Relaxed surfaces of AuMn2Te6 (Pbca)

Miller indices refer to the conventional cell with roughly a = 20.9 Å, b = 6.9 Å, c = 6.9 Å. A slab's termination, or an adsorbate's site, needn't be the most stable one. Unless it was free, the lattice is the bulk crystal's, which may come from another functional.

A (010) slab with H added as an adsorbate (8 Au, 1 H, 16 Mn and 48 Te atoms, net moment 1 μB), relaxed in RPBE with the first 36 atoms held:
73
Lattice="6.9589 0 0 0 20.7816 0 0 0 26.5356" pbc="T T F"
Te 0.866 0.997 5.711
Te 2.614 11.388 5.711
Te 2.614 4.496 5.807
Te 0.866 14.887 5.807
Te 0.948 7.784 5.866
Te 2.532 18.175 5.866
Au 3.344 0.056 6.693
Au 0.136 10.447 6.693
Mn 0.184 3.463 6.916
Mn 3.388 6.909 6.905
Mn 3.296 13.854 6.917
Mn 0.091 17.3 6.905
Te 4.336 9.582 7.055
Te 6.103 19.973 7.055
Te 4.356 2.737 7.27
Te 6.083 13.128 7.271
Te 6.148 6.171 7.414
Te 4.29 16.561 7.414
Te 0.912 2.624 9.472
Te 2.682 6.025 9.474
Te 0.83 9.482 9.5
Te 2.567 13.015 9.472
Te 0.798 16.416 9.474
Te 2.649 19.873 9.5
Au 3.554 10.268 9.964
Au 6.884 20.659 9.964
Mn 3.61 3.372 10.069
Mn 6.828 13.763 10.069
Mn 0.01 6.851 10.261
Mn 3.469 17.242 10.261
Te 4.356 0.805 10.91
Te 6.082 11.195 10.91
Te 6.173 4.226 11.084
Te 4.356 7.654 11.098
Te 4.265 14.617 11.084
Te 6.083 18.045 11.098
Te 2.702 4.24 12.943
Te 0.882 7.643 12.925
Te 0.785 14.632 12.94
Te 2.603 18.057 12.942
Te 0.878 0.812 13.123
Te 2.608 11.215 13.087
Mn 3.493 6.859 13.769
Mn 6.948 17.251 13.776
Mn 0.129 3.391 13.963
Au 0.077 10.288 14.014
Mn 3.345 13.779 13.953
Au 3.409 20.665 14.055
Te 4.39 2.62 14.547
Te 4.309 9.488 14.496
Te 6.128 19.88 14.534
Te 6.202 6.066 14.642
Te 6.04 13.037 14.55
Te 4.276 16.426 14.562
Te 2.624 6.178 16.58
Te 0.815 16.565 16.632
Te 0.866 2.724 16.747
Te 2.606 13.12 16.734
Te 0.841 9.554 16.833
Te 2.619 19.968 16.991
Mn 3.637 3.465 17.087
Mn 6.779 13.84 17.108
Mn 3.576 17.296 17.138
Mn 6.922 6.931 17.193
Au 6.818 0.059 17.345
Au 3.626 10.42 17.274
Te 4.481 7.73 18.105
Te 6.08 4.53 18.166
Te 4.346 14.865 18.216
Te 6.012 18.182 18.174
Te 4.338 1.013 18.315
Te 6.113 11.331 18.261
H 0.444 7.213 18.673

A (010) slab with CO added as an adsorbate (8 Au, 1 C, 16 Mn, 1 O and 48 Te atoms, net moment 3.4 μB), relaxed in RPBE with the first 36 atoms held:
74
Lattice="6.9589 0 0 0 20.7816 0 0 0 26.5356" pbc="T T F"
Te 0.866 0.997 5.711
Te 2.614 11.388 5.711
Te 2.614 4.496 5.807
Te 0.866 14.887 5.807
Te 0.948 7.784 5.866
Te 2.532 18.175 5.866
Au 3.344 0.056 6.693
Au 0.136 10.447 6.693
Mn 0.184 3.463 6.916
Mn 3.388 6.909 6.905
Mn 3.296 13.854 6.917
Mn 0.091 17.3 6.905
Te 4.336 9.582 7.055
Te 6.103 19.973 7.055
Te 4.356 2.737 7.27
Te 6.083 13.128 7.271
Te 6.148 6.171 7.414
Te 4.29 16.561 7.414
Te 0.912 2.624 9.472
Te 2.682 6.025 9.474
Te 0.83 9.482 9.5
Te 2.567 13.015 9.472
Te 0.798 16.416 9.474
Te 2.649 19.873 9.5
Au 3.554 10.268 9.964
Au 6.884 20.659 9.964
Mn 3.61 3.372 10.069
Mn 6.828 13.763 10.069
Mn 0.01 6.851 10.261
Mn 3.469 17.242 10.261
Te 4.356 0.805 10.91
Te 6.082 11.195 10.91
Te 6.173 4.226 11.084
Te 4.356 7.654 11.098
Te 4.265 14.617 11.084
Te 6.083 18.045 11.098
Te 0.884 7.669 12.922
Te 0.783 14.617 12.948
Te 2.604 18.061 12.926
Te 2.716 4.202 12.963
Te 0.874 0.828 13.101
Te 2.603 11.207 13.106
Mn 3.487 6.833 13.737
Mn 6.957 17.254 13.769
Mn 0.106 3.398 13.913
Au 0.057 10.278 14.002
Mn 3.346 13.766 13.974
Au 3.389 20.776 14.146
Te 6.162 6.035 14.524
Te 4.298 9.47 14.503
Te 4.269 16.425 14.543
Te 6.106 19.908 14.504
Te 6.045 13.017 14.56
Te 4.324 2.73 14.811
Te 1.008 2.75 16.622
Te 2.735 6.023 16.57
Te 0.807 16.558 16.611
Te 2.601 13.111 16.778
Te 0.845 9.553 16.922
Te 2.601 19.964 16.934
Mn 6.853 6.849 17.112
Mn 6.784 13.844 17.112
Mn 3.563 17.304 17.106
Au 6.801 0.101 17.263
Mn 3.532 3.509 17.276
Au 3.589 10.38 17.308
Te 5.973 4.328 18.054
Te 4.412 7.726 18.147
Te 5.993 18.191 18.134
Te 4.319 1.103 18.202
Te 4.356 14.89 18.211
Te 6.074 11.345 18.265
C 3.014 3.904 18.958
O 2.664 4.15 20.045

A (010) slab (8 Au, 16 Mn and 48 Te atoms), relaxed in RPBE with the first 36 atoms held:
72
Lattice="6.9589 0 0 0 20.7816 0 0 0 26.5356" pbc="T T F"
Te 0.866 0.997 5.711
Te 2.614 11.388 5.711
Te 2.614 4.496 5.807
Te 0.866 14.887 5.807
Te 0.948 7.784 5.866
Te 2.532 18.175 5.866
Au 3.344 0.056 6.693
Au 0.136 10.447 6.693
Mn 0.184 3.463 6.916
Mn 3.388 6.909 6.905
Mn 3.296 13.854 6.917
Mn 0.091 17.3 6.905
Te 4.336 9.582 7.055
Te 6.103 19.973 7.055
Te 4.356 2.737 7.27
Te 6.083 13.128 7.271
Te 6.148 6.171 7.414
Te 4.29 16.561 7.414
Te 0.912 2.624 9.472
Te 2.682 6.025 9.474
Te 0.83 9.482 9.5
Te 2.567 13.015 9.472
Te 0.798 16.416 9.474
Te 2.649 19.873 9.5
Au 3.554 10.268 9.964
Au 6.884 20.659 9.964
Mn 3.61 3.372 10.069
Mn 6.828 13.763 10.069
Mn 0.01 6.851 10.261
Mn 3.469 17.242 10.261
Te 4.356 0.805 10.91
Te 6.082 11.195 10.91
Te 6.173 4.226 11.084
Te 4.356 7.654 11.098
Te 4.265 14.617 11.084
Te 6.083 18.045 11.098
Te 0.877 7.655 12.942
Te 0.787 14.623 12.949
Te 2.605 18.047 12.937
Te 2.698 4.23 12.955
Te 0.879 0.815 13.123
Te 2.603 11.2 13.129
Mn 3.491 6.857 13.779
Mn 6.95 17.247 13.771
Mn 0.136 3.377 13.974
Mn 3.354 13.767 13.966
Au 3.411 20.668 14.048
Au 0.093 10.261 14.114
Te 4.316 9.486 14.535
Te 6.13 19.873 14.526
Te 4.401 2.632 14.565
Te 6.163 6.025 14.564
Te 6.05 13.017 14.56
Te 4.279 16.42 14.562
Te 2.67 6.177 16.627
Te 0.816 16.571 16.621
Te 0.885 2.738 16.766
Te 2.609 13.14 16.758
Te 0.869 9.587 16.987
Te 2.633 19.983 16.965
Mn 3.672 3.468 17.123
Mn 6.872 6.915 17.127
Mn 6.781 13.86 17.113
Mn 3.577 17.31 17.131
Au 3.625 10.464 17.338
Au 6.85 0.062 17.368
Te 6.102 4.505 18.227
Te 4.434 7.804 18.158
Te 4.351 14.898 18.224
Te 6.015 18.177 18.174
Te 4.36 0.994 18.316
Te 6.104 11.396 18.325
